Relaxed point defects in Mg10AsAlSi8P20 (I-4)

Each is one defect in a periodic cell, named by the atoms that it adds and removes. Nearby atoms may have rearranged, and its site needn't be the most stable one. Unless it was free, the lattice is the bulk crystal's, which may come from another functional.

One Mg vacancy (Al2As2Mg19P40Si16), relaxed in r2SCAN:
79
Lattice="0 0 10.28 0 -12.8241 0 12.8241 -12.8241 10.28" pbc="T T T"
P 0.452 -8.221 1.163
P 1.89 -12.106 1.584
Al 0.086 -6.346 2.549
Si 2.504 -13.976 2.611
Mg 1.192 -10.011 2.721
P 4.368 -13.696 3.847
P 2.032 -5.868 3.785
P 3.327 -9.3 3.88
P 0.744 -1.819 3.874
Mg 3.876 -11.502 5.022
Si 5.132 -15.458 5.058
Si 2.683 -7.545 5.142
Mg 1.347 -3.929 5.247
As 0.003 -0.016 5.162
P 6.871 -14.833 6.32
P 5.957 -11.002 6.365
P 0.951 -8.382 6.42
P 3.5 -16.135 6.462
P 1.794 -12.065 6.457
P 4.352 -6.954 6.54
Al 6.761 -12.874 7.47
Si 8.978 -20.527 7.686
Si 1.296 -10.236 7.695
Mg 5.122 -9.066 7.736
Mg 7.643 -16.695 7.842
Mg 2.668 -14.133 7.801
Mg 0.025 -6.39 7.756
Si 3.925 -5.111 7.771
P 0.496 -2.031 8.842
P 10.79 -20.122 8.979
P 9.729 -15.792 8.988
P 3.14 -10.097 8.985
P 7.197 -8.23 8.978
P 2.073 -5.48 9.009
P 8.261 -12.419 9.134
P 5.597 -17.382 9.203
P 4.187 -13.905 9.857
Mg 2.569 -7.792 10.135
Si 1.281 -3.672 10.133
Si 11.577 -21.831 10.245
As 6.438 -19.254 10.237
Mg 12.822 -25.612 10.279
Mg 10.373 -17.918 10.252
Si 9.017 -14.143 10.365
Mg 7.671 -10.32 10.414
Si 3.608 -11.77 10.504
P 3.082 -15.419 11.198
P 7.244 -14.949 11.436
P 12.523 -17.261 11.499
P 4.664 -7.187 11.531
P 9.885 -22.555 11.581
P 8.207 -18.517 11.581
P 10.738 -13.352 11.608
P 5.43 -10.859 11.569
Mg 3.925 -4.893 12.49
Mg 6.368 -12.952 12.706
Si 7.696 -16.651 12.788
Mg 11.517 -15.409 12.83
Si 5.112 -9.004 12.825
Mg 9.048 -20.543 12.9
Si 10.232 -11.557 12.857
P 5.852 -17.139 14.009
P 9.522 -16.343 14.083
P 8.374 -11.969 14.063
P 6.941 -8.547 14.066
P 12.002 -23.875 14.202
P 11.024 -19.663 14.182
Mg 8.929 -14.174 15.24
Si 10.225 -18.011 15.443
Si 7.643 -10.255 15.36
Mg 6.397 -6.405 15.384
Mg 11.524 -21.717 15.562
P 11.942 -17.223 16.701
P 11.008 -13.591 16.686
P 9.337 -9.536 16.696
P 8.5 -18.694 16.751
Si 11.504 -15.408 17.951
Mg 10.197 -11.532 18.022
P 12.279 -23.518 19.191
